Relaxed structures from a DFT study of Al on Ta's site in a stack of monoclinic HfO2(001) between TaC(001) electrodes

They can include metastable forms and reference structures, such as a clean host or a free molecule. Learned potentials proposed many of the starting structures, and made any amorphous part.

A periodic cell (AlC65Hf60O120Ta64), relaxed in r2SCAN:
310
Lattice="11.465 0 0 0.1213 11.555 0 0.0955 0.932 28.1631" pbc="T T T"
Ta 11.381 0.467 0.026
C 10.897 2.709 0.033
C 3.855 3.552 0.002
Ta 3.397 5.717 0.039
Ta 5.185 8.568 0.032
Ta 9.785 9.379 0.008
C 9.176 0.059 0.062
Ta 4.258 1.334 0.07
Ta 8.808 2.337 0.086
Ta 1.623 3.145 0.083
Ta 6.103 3.947 0.082
Ta 7.957 6.656 0.055
Ta 0.881 7.579 0.058
C 4.88 10.703 0.085
Ta 7.127 11.208 0.087
Ta 10.528 4.986 0.199
Ta 5.644 6.24 2.132
C 11.368 0.484 2.229
Ta 2.098 0.908 2.208
C 4.315 1.357 2.225
Ta 6.544 1.819 2.194
C 8.739 2.262 2.248
C 1.678 3.14 2.231
Ta 3.906 3.573 2.233
C 6.093 4.032 2.243
C 10.523 4.938 2.229
C 3.479 5.808 2.21
C 7.887 6.712 2.208
C 0.863 7.594 2.224
Ta 3.062 8.047 2.214
C 5.281 8.482 2.203
Ta 7.507 8.92 2.159
C 9.699 9.378 2.212
Ta 0.435 9.83 2.223
C 2.652 10.253 2.207
C 7.079 11.145 2.237
Ta 9.311 11.563 2.245
Ta 10.928 2.654 2.268
Ta 8.258 4.509 2.266
Ta 1.327 5.377 2.259
Ta 10.116 7.209 2.254
Ta 4.852 10.699 2.26
C 2.111 0.923 4.443
Ta 4.338 1.364 4.44
C 6.526 1.812 4.443
Ta 1.671 3.151 4.449
C 3.895 3.586 4.441
Ta 6.109 4.05 4.44
C 8.321 4.488 4.446
Ta 10.527 4.937 4.413
Ta 3.495 5.821 4.436
C 5.687 6.256 4.431
Ta 7.879 6.705 4.431
C 3.069 8.029 4.42
Ta 5.29 8.472 4.448
C 7.493 8.922 4.444
C 0.448 9.818 4.434
C 4.859 10.699 4.444
Ta 7.079 11.136 4.449
Ta 11.376 0.494 4.48
Ta 8.714 2.269 4.461
C 10.946 2.707 4.485
C 1.266 5.365 4.458
C 10.108 7.146 4.466
Ta 0.861 7.582 4.467
Ta 9.701 9.356 4.472
Ta 2.64 10.241 4.462
C 9.284 11.596 4.455
C 6.088 4.033 6.649
Ta 8.336 4.471 6.62
Ta 3.098 7.976 6.622
Ta 0.398 9.842 6.641
Ta 4.914 10.673 6.627
C 7.082 11.151 6.645
C 11.382 0.483 6.688
Ta 2.133 0.982 6.67
C 4.317 1.364 6.655
Ta 6.501 1.817 6.696
C 8.735 2.26 6.665
Ta 10.968 2.687 6.722
C 1.686 3.149 6.693
Ta 3.85 3.622 6.653
C 10.531 4.925 6.683
Ta 1.275 5.33 6.657
C 3.482 5.81 6.674
Ta 5.709 6.264 6.724
C 7.903 6.693 6.666
Ta 10.065 7.157 6.689
C 0.848 7.59 6.666
C 5.293 8.474 6.659
Ta 7.514 8.939 6.742
C 9.701 9.375 6.664
C 2.656 10.25 6.663
Ta 9.283 11.587 6.67
Al 10.62 4.954 8.746
Ta 2.654 10.157 8.719
Ta 11.463 0.453 8.834
Ta 4.264 1.276 8.824
Ta 8.743 2.265 8.811
Ta 6.014 3.961 8.806
C 8.304 4.46 8.795
Ta 0.855 7.599 8.815
C 3.066 8.002 8.846
Ta 5.271 8.549 8.809
Ta 9.755 9.508 8.822
Ta 7.083 11.263 8.802
C 2.157 0.927 8.923
C 6.492 1.839 8.929
Ta 1.717 3.203 8.901
C 3.865 3.585 8.863
C 1.273 5.375 8.913
Ta 3.438 5.863 8.875
Ta 7.962 6.477 8.851
C 0.473 9.812 8.868
C 4.853 10.677 8.902
C 9.332 11.637 8.919
C 5.71 6.218 8.975
C 10.071 7.046 8.996
C 7.537 9.007 8.971
C 10.869 2.819 9.188
O 4.409 1.441 10.936
O 8.4 2.442 10.948
O 7.85 6.492 10.931
O 0.277 7.678 10.907
O 3.727 5.689 11.037
O 5.708 8.389 10.953
O 9.69 9.668 11.018
O 0.93 11.69 10.98
Hf 6.411 1.87 11.136
O 1.772 2.976 11.105
O 6.047 3.994 11.125
Hf 5.804 6.02 11.137
O 7.096 11.376 11.052
Hf 7.568 9.446 11.16
O 2.947 8.799 11.267
Hf 10.155 3.07 11.441
Hf 9.815 6.967 11.473
Hf 2.548 1.071 11.628
O 10.319 5.07 11.775
Hf 10.948 10.896 12.012
Hf 2.696 4.401 12.229
Hf 1.555 7.976 12.304
O 10.32 1.251 12.418
Hf 4.513 9.123 12.409
O 8.434 8.246 12.59
O 3.624 10.948 12.628
O 1.717 6.054 12.777
O 3.259 2.511 13.181
O 5.409 7.241 13.216
O 0.779 9.678 13.169
O 6.395 9.821 13.303
O 1.492 0.668 13.498
O 6.014 1.558 13.521
O 9.074 3.105 13.486
O 11.015 7.371 13.475
O 4.195 4.844 13.645
O 1.084 3.901 13.773
O 8.079 6.097 13.935
O 3.208 8.498 13.891
O 10.12 10.808 13.917
Hf 7.282 7.9 14.207
Hf 9.51 1.28 14.351
Hf 4.917 3.093 14.405
Hf 0.391 5.74 14.421
Hf 2.467 10.579 14.362
Hf 6.252 11.36 14.692
Hf 1.684 2.262 14.756
Hf 4.111 6.657 14.814
Hf 10.822 9.071 14.811
Hf 8.472 4.449 14.853
O 11.167 1.833 15.206
O 6.526 4.002 15.222
O 8.879 8.641 15.246
O 4.298 11.08 15.17
O 2.051 6.35 15.297
O 8.137 11.768 15.498
O 10.442 4.777 15.654
O 3.561 2.49 15.779
O 5.956 7.034 15.795
O 1.275 9.431 15.754
O 6.59 9.608 16.019
O 8.887 2.576 16.079
O 11.248 7.233 16.105
O 2.074 11.893 16.054
O 4.312 5.021 16.238
O 5.777 1.068 16.416
O 3.652 7.885 16.533
O 1.292 3.32 16.582
O 10.472 10.161 16.595
O 8.197 5.461 16.725
Hf 3.822 0.58 17.01
Hf 10.749 2.921 17.011
Hf 1.665 7.54 17.026
Hf 8.466 9.791 16.961
Hf 6.181 5.213 17.097
Hf 7.524 1.606 17.33
Hf 9.921 6.248 17.432
Hf 5.369 8.527 17.39
Hf 0.771 10.833 17.405
Hf 3.017 3.957 17.466
O 11.2 1.091 17.764
O 8.95 8.012 17.817
O 4.452 10.349 17.8
O 6.658 3.395 17.864
O 2.14 5.782 17.906
O 8.549 11.492 18.246
O 3.872 2.222 18.36
O 10.82 4.56 18.358
O 6.251 6.843 18.438
O 1.697 9.159 18.391
O 7.037 9.41 18.649
O 2.465 11.702 18.619
O 9.268 2.494 18.65
O 0.134 7.116 18.739
O 4.746 4.757 18.828
O 6.463 1.25 19.165
O 4.282 8.2 19.215
O 1.947 3.63 19.258
O 8.901 5.94 19.34
O 11.233 10.543 19.252
Hf 10.116 0.769 19.577
Hf 3.354 10.013 19.618
Hf 5.627 3.061 19.692
Hf 1.062 5.446 19.68
Hf 7.925 7.731 19.674
Hf 2.379 1.775 19.983
Hf 9.348 4.103 20.026
Hf 7.09 11.032 20.015
Hf 4.805 6.455 20.121
Hf 0.174 8.742 20.103
O 0.37 1.493 20.377
O 9.637 8.53 20.389
O 5.092 10.709 20.429
O 7.366 3.676 20.548
O 2.813 6.057 20.538
O 4.257 2.082 20.935
O 8.961 11.289 20.887
O 11.223 4.383 20.98
O 6.692 6.674 21.084
O 2.081 9.021 21.051
O 9.578 2.202 21.242
O 2.787 11.485 21.194
O 7.341 9.184 21.276
O 0.561 6.831 21.379
O 5.161 4.48 21.541
O 2.004 2.795 21.835
O 4.402 7.603 21.833
O 6.722 12.19 21.866
O 9.025 4.942 21.975
O 11.251 9.733 21.981
Hf 11.458 2.479 22.25
Hf 4.707 11.806 22.192
Hf 2.455 7.179 22.318
Hf 9.198 9.497 22.268
Hf 7.074 4.75 22.381
Hf 8.299 1.436 22.627
Hf 3.664 3.475 22.621
Hf 10.792 5.718 22.709
Hf 1.548 10.532 22.671
O 9.642 7.472 22.794
Hf 6.143 8.152 22.766
O 3.126 5.425 23.146
O 0.595 12.287 23.088
O 5.293 10.088 23.177
O 4.534 1.866 23.516
O 7.244 3.042 23.499
O 9.153 11.294 23.463
O 0.22 4.041 23.565
O 6.933 6.345 23.714
O 2.423 8.835 23.723
O 3.232 11.419 23.697
O 9.937 2.153 23.852
O 7.841 9.002 23.881
O 1.034 6.662 24.05
O 4.963 7.92 24.42
O 2.774 3.328 24.529
O 9.816 5.391 24.61
Hf 8.801 7.126 24.641
O 0.591 10.344 24.597
Hf 4.062 9.77 24.8
Hf 10.699 11.812 24.811
Hf 2.257 5.237 25.031
Hf 3.251 1.455 25.179
Hf 0.691 8.439 25.154
O 10.306 8.164 25.285
Hf 10.622 3.55 25.409
Hf 6.779 2.714 25.907
Hf 5.679 6.68 25.881
Hf 7.618 10.152 25.875
O 7.249 12.164 25.922
O 11.375 1.658 25.988
O 6.198 4.756 25.991
O 3.601 6.339 25.993
O 4.77 2.139 26.123
O 8.765 3.158 26.122
O 0.915 4.352 26.134
O 7.561 7.743 26.101
O 5.585 9.797 26.075
O 9.627 10.635 26.055
O 3.119 11.173 26.084
C 2.217 1.868 28.002
C 6.654 2.731 28.124
C 8.426 5.434 28.15
C 5.735 7.132 28.061
C 3.176 8.961 28.073
C 7.602 9.902 28.074
C 0.555 10.762 28.086
C 1.333 6.298 28.159
C 10.199 8.086 28.153
Ta 2.723 11.198 28.15

A periodic cell (AlC65Hf60O120Ta64), relaxed in r2SCAN:
310
Lattice="11.465 0 0 0.1213 11.555 0 0.0955 0.932 28.1631" pbc="T T T"
Ta 11.418 0.477 0.032
C 10.93 2.719 0.05
C 3.883 3.556 0.014
C 8.363 4.509 0.017
C 1.265 5.373 0.015
Ta 3.424 5.732 0.05
C 10.132 7.158 0.031
Ta 5.228 8.571 0.038
Ta 9.811 9.39 0.015
C 9.204 0.065 0.076
Ta 4.281 1.343 0.069
Ta 8.842 2.345 0.102
Ta 1.651 3.159 0.096
Ta 6.133 3.954 0.092
Ta 7.983 6.667 0.074
Ta 0.908 7.58 0.069
C 4.912 10.71 0.086
Ta 7.15 11.21 0.097
Ta 10.557 4.988 0.229
Ta 5.678 6.234 2.143
C 11.397 0.493 2.231
Ta 2.129 0.917 2.207
C 4.35 1.366 2.224
Ta 6.579 1.844 2.208
C 1.708 3.15 2.238
Ta 3.957 3.585 2.241
C 3.514 5.813 2.217
C 7.919 6.715 2.243
C 0.893 7.603 2.24
Ta 3.096 8.052 2.222
C 5.314 8.485 2.205
Ta 7.544 8.91 2.163
C 9.731 9.385 2.224
Ta 0.463 9.836 2.229
C 2.684 10.259 2.208
C 7.112 11.153 2.24
C 8.768 2.272 2.269
Ta 10.947 2.656 2.294
C 6.13 4.043 2.274
Ta 8.28 4.528 2.279
C 10.552 4.943 2.26
Ta 1.358 5.385 2.28
Ta 10.148 7.22 2.301
Ta 4.889 10.709 2.266
Ta 9.341 11.569 2.256
C 2.15 0.932 4.435
Ta 4.368 1.368 4.438
C 3.93 3.592 4.446
Ta 3.533 5.828 4.437
C 3.108 8.038 4.415
C 4.891 10.704 4.436
Ta 11.423 0.504 4.482
C 6.559 1.825 4.46
Ta 8.754 2.274 4.489
C 10.978 2.716 4.497
Ta 1.706 3.161 4.457
Ta 6.165 4.059 4.49
C 8.359 4.497 4.517
Ta 10.542 4.919 4.457
C 1.3 5.375 4.476
C 5.721 6.262 4.456
Ta 7.896 6.721 4.473
C 10.143 7.162 4.507
Ta 0.919 7.6 4.49
Ta 5.32 8.481 4.452
C 7.524 8.93 4.459
Ta 9.731 9.399 4.487
C 0.481 9.828 4.45
Ta 2.673 10.245 4.455
Ta 7.104 11.133 4.453
C 9.315 11.61 4.457
Ta 2.187 1.002 6.648
C 4.361 1.376 6.648
Ta 10.116 7.169 6.629
Ta 3.131 7.979 6.604
Ta 4.95 10.716 6.605
C 7.109 11.155 6.65
C 11.415 0.5 6.685
Ta 6.52 1.848 6.709
C 8.771 2.274 6.701
Ta 10.995 2.715 6.708
C 1.729 3.157 6.684
Ta 3.919 3.604 6.654
C 6.152 4.046 6.696
Ta 1.303 5.322 6.657
C 3.532 5.811 6.675
Ta 5.784 6.245 6.749
C 7.951 6.723 6.732
C 0.898 7.596 6.691
C 5.327 8.483 6.663
C 9.733 9.387 6.701
Ta 0.417 9.85 6.659
C 2.69 10.26 6.652
Ta 9.28 11.577 6.65
Ta 8.37 4.543 6.773
C 10.562 4.945 6.767
Ta 7.57 8.908 6.767
Ta 2.672 10.215 8.691
Ta 0.055 0.502 8.834
Ta 4.296 1.294 8.826
Ta 8.802 2.141 8.833
Ta 6.033 3.979 8.85
Ta 1.004 7.615 8.778
C 3.08 8.026 8.818
Ta 5.247 8.54 8.816
Ta 7.063 11.205 8.808
C 2.2 0.915 8.903
C 6.512 1.817 8.94
Ta 1.779 3.185 8.89
C 3.912 3.581 8.878
Al 10.839 4.775 8.857
C 1.316 5.396 8.943
Ta 3.507 5.819 8.876
Ta 9.804 9.621 8.892
C 0.512 9.783 8.938
C 4.875 10.693 8.87
C 9.367 11.638 8.875
C 8.417 4.523 9.012
C 5.698 6.242 9.034
Ta 7.809 6.657 8.976
C 7.606 8.95 9
C 10.934 2.685 9.145
C 9.268 5.076 10.087
O 11.156 7.398 10.768
O 4.409 1.417 10.929
O 8.374 2.342 10.908
O 5.611 8.55 10.902
O 0.901 11.789 10.95
O 3.655 5.63 11.007
O 9.646 9.95 11.037
O 7.053 11.335 11.043
O 1.822 2.993 11.076
O 7.512 6.735 11.082
Hf 6.404 1.808 11.18
O 6.048 3.958 11.196
Hf 7.557 9.395 11.2
Hf 5.66 5.927 11.314
O 2.772 8.468 11.41
Hf 9.949 3.271 11.548
Hf 2.536 1.078 11.637
Hf 9.437 6.551 11.845
Hf 1.058 7.864 12.07
Hf 10.947 11.04 12.066
Hf 2.63 4.389 12.272
Hf 4.36 9.06 12.358
O 10.319 1.39 12.458
O 3.519 10.878 12.526
O 1.534 6.041 12.643
O 8.497 8.342 12.651
O 10.312 4.924 12.834
O 5.366 7.202 13.139
O 0.725 9.641 13.115
O 3.26 2.482 13.186
O 6.357 9.776 13.322
O 8.698 2.961 13.447
O 1.459 0.641 13.479
O 5.968 1.541 13.519
O 10.942 7.404 13.509
O 4.218 4.867 13.563
O 8.076 6.143 13.741
O 1.24 3.927 13.883
O 10.124 10.868 13.965
O 3.371 8.604 14.096
Hf 7.22 7.988 14.213
Hf 2.443 10.515 14.348
Hf 9.45 1.298 14.372
Hf 4.908 3.129 14.395
Hf 0.286 5.691 14.372
Hf 8.519 4.491 14.733
Hf 6.217 11.356 14.687
Hf 1.687 2.207 14.779
Hf 4.057 6.697 14.797
Hf 10.787 9.085 14.795
O 6.554 4.058 15.144
O 4.259 11.156 15.113
O 11.135 1.906 15.168
O 2.02 6.393 15.205
O 8.843 8.638 15.251
O 8.111 11.758 15.52
O 10.43 4.739 15.692
O 5.939 7.048 15.739
O 1.236 9.413 15.735
O 3.57 2.475 15.778
O 6.566 9.589 15.999
O 2.044 11.862 16.045
O 8.864 2.598 16.067
O 11.202 7.207 16.088
O 4.312 4.975 16.175
O 5.77 1.032 16.437
O 1.297 3.233 16.633
O 8.182 5.519 16.605
O 3.642 7.787 16.611
O 10.45 10.133 16.611
Hf 3.804 0.574 16.996
Hf 10.738 2.912 17.008
Hf 6.188 5.208 17.024
Hf 1.63 7.504 16.985
Hf 8.446 9.787 16.965
Hf 7.523 1.602 17.32
Hf 9.9 6.234 17.416
Hf 5.352 8.509 17.384
Hf 0.754 10.81 17.399
Hf 3.023 3.938 17.452
O 11.158 1.056 17.737
O 6.651 3.403 17.825
O 8.938 8.006 17.815
O 4.417 10.325 17.76
O 2.09 5.737 17.854
O 8.539 11.483 18.255
O 3.874 2.204 18.358
O 10.807 4.549 18.363
O 6.247 6.827 18.403
O 1.689 9.134 18.374
O 9.258 2.484 18.646
O 7.022 9.406 18.642
O 2.451 11.696 18.609
O 11.587 7.102 18.725
O 4.729 4.755 18.797
O 6.474 1.263 19.168
O 4.312 8.213 19.236
O 1.972 3.63 19.273
O 8.862 5.914 19.303
O 11.234 10.532 19.26
Hf 10.112 0.757 19.569
Hf 3.345 10.004 19.601
Hf 5.62 3.067 19.668
Hf 1.058 5.432 19.661
Hf 7.918 7.724 19.658
Hf 2.381 1.766 19.974
Hf 9.345 4.094 20.016
Hf 7.089 11.034 20.007
Hf 4.807 6.443 20.1
Hf 0.173 8.723 20.091
O 0.365 1.5 20.357
O 9.634 8.508 20.385
O 5.085 10.724 20.402
O 7.36 3.677 20.534
O 2.809 6.074 20.504
O 4.262 2.08 20.928
O 8.963 11.28 20.89
O 11.223 4.375 20.974
O 2.082 9.012 21.041
O 6.693 6.666 21.07
O 9.573 2.197 21.241
O 2.784 11.477 21.186
O 7.338 9.178 21.271
O 0.56 6.822 21.369
O 5.156 4.48 21.523
O 2.007 2.772 21.84
O 4.408 7.58 21.836
O 6.725 12.178 21.866
O 9.025 4.953 21.959
O 11.254 9.721 21.976
Hf 11.459 2.473 22.239
Hf 4.707 11.802 22.179
Hf 2.458 7.175 22.302
Hf 9.201 9.493 22.259
Hf 7.075 4.749 22.363
Hf 8.299 1.429 22.627
Hf 3.668 3.465 22.609
Hf 10.797 5.712 22.699
Hf 1.551 10.523 22.662
O 9.663 7.476 22.802
Hf 6.146 8.142 22.756
O 3.12 5.413 23.126
O 0.587 12.275 23.075
O 5.292 10.078 23.161
O 4.545 1.86 23.509
O 7.253 3.044 23.493
O 9.157 11.289 23.47
O 0.228 4.034 23.556
O 6.941 6.34 23.708
O 2.434 8.832 23.715
O 3.236 11.416 23.692
O 9.943 2.15 23.852
O 7.851 8.996 23.882
O 1.046 6.66 24.045
O 4.979 7.917 24.425
O 2.789 3.325 24.531
O 9.821 5.383 24.6
Hf 8.812 7.122 24.636
O 0.596 10.336 24.593
Hf 4.076 9.767 24.792
Hf 10.711 11.814 24.806
Hf 2.276 5.238 25.022
Hf 3.28 1.455 25.174
Hf 0.699 8.434 25.151
O 10.32 8.135 25.319
Hf 10.642 3.554 25.399
Hf 6.808 2.721 25.917
Hf 5.702 6.686 25.889
Hf 7.641 10.155 25.874
O 7.279 12.169 25.925
O 11.389 1.661 25.989
O 6.233 4.766 26.01
O 3.621 6.329 26
O 4.798 2.147 26.122
O 8.792 3.168 26.138
O 0.924 4.376 26.133
O 7.589 7.736 26.114
O 5.607 9.794 26.072
O 9.653 10.633 26.065
O 3.15 11.175 26.084
C 2.245 1.874 28.002
C 6.683 2.737 28.134
C 5.765 7.14 28.075
C 3.202 8.966 28.083
C 7.63 9.908 28.079
C 0.581 10.766 28.097
Ta 2.758 11.193 28.153

A periodic cell (AlC65Hf60O120Ta64), relaxed in r2SCAN:
310
Lattice="11.465 0 0 0.1213 11.555 0 0.0955 0.932 28.1631" pbc="T T T"
Ta 11.443 0.457 0.03
C 3.907 3.536 0.006
C 8.383 4.487 0.013
C 1.29 5.349 0.009
Ta 3.444 5.707 0.039
Ta 0.919 7.556 0.049
Ta 5.24 8.538 0.028
Ta 9.825 9.384 0.004
C 9.229 0.05 0.071
Ta 4.31 1.323 0.066
Ta 8.864 2.306 0.1
C 10.945 2.697 0.062
Ta 1.683 3.136 0.089
Ta 6.158 3.943 0.082
Ta 8.019 6.651 0.055
C 4.933 10.691 0.078
Ta 7.158 11.188 0.092
Ta 10.578 4.956 0.213
Ta 5.7 6.222 2.127
C 11.425 0.466 2.221
Ta 2.169 0.897 2.187
C 4.375 1.343 2.228
Ta 6.581 1.805 2.196
C 1.737 3.12 2.226
Ta 3.976 3.564 2.228
C 10.579 4.92 2.237
C 3.538 5.788 2.208
C 7.945 6.69 2.212
C 0.915 7.579 2.222
Ta 3.108 8.022 2.211
C 5.337 8.463 2.195
Ta 7.571 8.905 2.152
C 9.756 9.364 2.209
Ta 0.485 9.816 2.217
C 2.708 10.236 2.202
C 7.134 11.131 2.241
C 8.791 2.246 2.264
Ta 10.984 2.633 2.316
C 6.151 4.017 2.26
Ta 8.307 4.491 2.276
Ta 1.388 5.357 2.264
Ta 10.175 7.199 2.255
Ta 4.917 10.678 2.257
Ta 9.357 11.55 2.253
C 2.182 0.9 4.443
Ta 4.393 1.335 4.442
C 3.964 3.565 4.439
Ta 10.586 4.934 4.43
Ta 3.555 5.804 4.432
C 5.751 6.239 4.436
Ta 7.94 6.69 4.439
C 3.132 8.008 4.41
Ta 5.355 8.459 4.429
C 7.551 8.908 4.44
C 0.51 9.794 4.426
C 4.923 10.676 4.437
Ta 11.461 0.438 4.466
C 6.589 1.792 4.456
Ta 8.757 2.241 4.489
C 11.007 2.682 4.502
Ta 1.772 3.121 4.45
Ta 6.171 4.027 4.474
C 8.386 4.466 4.478
C 1.329 5.35 4.46
C 10.168 7.131 4.455
Ta 0.914 7.575 4.47
Ta 9.755 9.344 4.47
Ta 2.712 10.232 4.457
Ta 7.134 11.117 4.45
C 9.344 11.574 4.471
C 4.394 1.338 6.65
Ta 11.022 2.67 6.596
Ta 3.96 3.6 6.645
Ta 1.367 5.29 6.647
Ta 3.182 7.966 6.603
C 5.351 8.454 6.64
Ta 0.481 9.824 6.629
Ta 4.965 10.657 6.612
C 11.451 0.458 6.68
Ta 2.176 0.956 6.688
Ta 6.609 1.808 6.714
C 8.82 2.248 6.732
C 1.766 3.124 6.688
C 6.176 4.013 6.674
Ta 8.376 4.463 6.674
C 10.599 4.899 6.73
C 3.556 5.787 6.672
Ta 5.774 6.246 6.734
C 7.972 6.678 6.657
Ta 10.126 7.112 6.658
C 0.919 7.568 6.663
Ta 7.548 8.903 6.717
C 9.762 9.351 6.668
C 2.727 10.227 6.654
C 7.149 11.138 6.653
Ta 9.365 11.596 6.698
Ta 2.741 10.139 8.718
Ta 4.352 1.228 8.818
Ta 6.077 3.956 8.828
Al 10.838 5.192 8.783
Ta 7.985 6.743 8.84
Ta 0.94 7.602 8.789
C 3.143 7.985 8.831
Ta 5.314 8.498 8.799
Ta 9.824 9.427 8.822
Ta 7.161 11.167 8.814
Ta 0.084 0.297 8.85
Ta 8.712 2.18 8.93
Ta 1.945 3.187 8.887
C 3.947 3.553 8.876
C 8.434 4.47 8.927
C 1.374 5.349 8.94
Ta 3.524 5.867 8.875
C 10.118 7.143 8.912
C 0.544 9.776 8.879
C 4.92 10.641 8.885
C 2.213 0.911 8.956
C 6.556 1.783 8.952
C 5.768 6.205 8.99
C 7.59 8.966 8.986
C 9.433 11.653 8.982
C 9.516 4.162 9.81
O 4.389 1.399 10.924
O 0.206 7.539 10.922
O 1.753 3.02 11.037
O 3.777 5.684 11.032
O 7.904 6.512 10.954
O 5.704 8.374 10.96
O 9.691 9.579 11.043
O 0.864 11.722 10.968
O 8.328 2.231 11.075
Hf 5.842 5.996 11.15
O 7.071 11.303 11.064
Hf 6.385 1.818 11.196
O 6.087 3.973 11.159
O 2.873 8.828 11.227
Hf 7.561 9.396 11.206
Hf 2.509 1.093 11.59
Hf 9.896 3.281 11.737
Hf 9.781 6.967 11.677
Hf 10.843 10.988 11.986
Hf 2.665 4.44 12.213
Hf 1.47 8.035 12.297
Hf 4.447 9.129 12.374
O 10.309 1.354 12.479
O 10.293 5.202 12.604
O 3.574 10.963 12.604
O 1.702 6.106 12.749
O 8.408 8.255 12.685
O 3.231 2.542 13.134
O 0.703 9.78 13.124
O 5.312 7.299 13.246
O 6.338 9.827 13.305
O 1.465 0.714 13.473
O 5.955 1.548 13.515
O 8.781 3.067 13.516
O 11.003 7.519 13.483
O 4.152 4.866 13.644
O 1.081 3.925 13.751
O 3.111 8.543 13.856
O 10.008 10.849 13.892
O 7.865 6.131 13.973
Hf 0.236 5.732 14.312
Hf 7.154 7.97 14.283
Hf 2.403 10.609 14.332
Hf 9.428 1.29 14.378
Hf 4.866 3.111 14.388
Hf 1.633 2.287 14.74
Hf 6.186 11.37 14.7
Hf 3.995 6.676 14.81
Hf 10.749 9.141 14.811
Hf 8.392 4.522 14.873
O 11.103 1.882 15.186
O 4.237 11.095 15.159
O 6.459 4.006 15.255
O 1.943 6.373 15.255
O 8.818 8.673 15.266
O 8.07 11.767 15.531
O 10.373 4.792 15.654
O 1.2 9.465 15.732
O 3.513 2.504 15.756
O 5.865 7.049 15.822
O 6.526 9.591 16
O 2.014 11.914 16.041
O 8.83 2.592 16.091
O 11.148 7.266 16.092
O 4.234 5.046 16.24
O 5.721 1.069 16.424
O 3.568 7.911 16.518
O 1.24 3.32 16.581
O 10.405 10.212 16.602
O 8.129 5.489 16.736
Hf 3.761 0.593 17.001
Hf 10.695 2.938 17.011
Hf 1.577 7.537 16.981
Hf 8.406 9.81 16.972
Hf 6.104 5.224 17.102
Hf 7.469 1.621 17.339
Hf 9.872 6.271 17.434
Hf 5.293 8.527 17.394
Hf 0.724 10.849 17.401
Hf 2.954 3.97 17.457
O 11.147 1.107 17.758
O 8.898 8.031 17.826
O 4.393 10.359 17.788
O 6.607 3.409 17.872
O 2.077 5.795 17.891
O 3.818 2.235 18.35
O 8.498 11.507 18.268
O 10.77 4.575 18.356
O 6.2 6.856 18.45
O 1.64 9.167 18.377
O 6.977 9.426 18.644
O 2.414 11.715 18.612
O 9.22 2.509 18.656
O 11.541 7.127 18.73
O 4.697 4.771 18.828
O 6.414 1.264 19.175
O 4.228 8.208 19.214
O 1.904 3.646 19.259
O 8.857 5.956 19.35
O 11.192 10.561 19.256
Hf 10.074 0.785 19.576
Hf 3.306 10.024 19.608
Hf 5.586 3.077 19.695
Hf 1.022 5.463 19.671
Hf 7.881 7.746 19.675
Hf 2.342 1.789 19.976
Hf 9.309 4.117 20.025
Hf 7.05 11.044 20.018
Hf 4.768 6.465 20.125
Hf 11.603 8.756 20.093
O 0.333 1.512 20.365
O 9.6 8.551 20.381
O 5.05 10.717 20.421
O 2.777 6.066 20.533
O 7.329 3.688 20.55
O 4.22 2.088 20.93
O 8.925 11.306 20.904
O 11.189 4.393 20.975
O 2.048 9.028 21.046
O 6.658 6.681 21.094
O 9.543 2.212 21.244
O 2.75 11.495 21.188
O 7.308 9.194 21.275
O 0.529 6.841 21.371
O 5.129 4.483 21.544
O 1.973 2.799 21.834
O 4.371 7.61 21.837
O 6.688 12.195 21.871
O 8.996 4.943 21.983
O 11.225 9.733 21.986
Hf 11.428 2.483 22.238
Hf 4.672 11.811 22.188
Hf 2.423 7.187 22.314
Hf 9.176 9.501 22.265
Hf 7.047 4.745 22.387
Hf 8.276 1.423 22.628
Hf 3.632 3.479 22.621
Hf 10.772 5.72 22.697
Hf 1.532 10.535 22.669
O 9.618 7.47 22.775
Hf 6.12 8.152 22.764
O 3.101 5.431 23.143
O 0.562 12.284 23.067
O 5.269 10.088 23.167
O 4.509 1.872 23.509
O 7.232 3.038 23.509
O 9.132 11.291 23.48
O 0.21 4.044 23.553
O 6.915 6.341 23.724
O 2.414 8.838 23.722
O 3.21 11.424 23.7
O 9.925 2.155 23.849
O 7.823 8.999 23.878
O 1.022 6.671 24.047
O 4.959 7.918 24.43
O 2.771 3.339 24.546
O 9.814 5.393 24.608
Hf 8.797 7.122 24.625
O 0.6 10.361 24.602
Hf 4.066 9.77 24.803
Hf 10.701 11.825 24.806
Hf 2.258 5.253 25.036
Hf 0.681 8.451 25.146
Hf 3.261 1.464 25.193
O 10.292 8.183 25.257
Hf 10.638 3.555 25.392
Hf 6.812 2.708 25.913
Hf 5.708 6.67 25.875
Hf 7.648 10.148 25.865
O 7.289 12.162 25.923
O 11.399 1.666 25.979
O 6.248 4.751 26.002
O 3.634 6.313 26
O 4.804 2.137 26.111
O 8.8 3.154 26.142
O 0.909 4.373 26.14
O 7.589 7.73 26.107
O 5.617 9.797 26.062
O 9.659 10.637 26.061
O 3.157 11.173 26.087
C 2.263 1.852 27.99
C 6.704 2.721 28.13
C 5.781 7.118 28.058
C 10.252 8.067 28.144
C 3.225 8.944 28.067
C 7.65 9.887 28.069
C 0.604 10.748 28.091
Ta 2.778 11.181 28.149
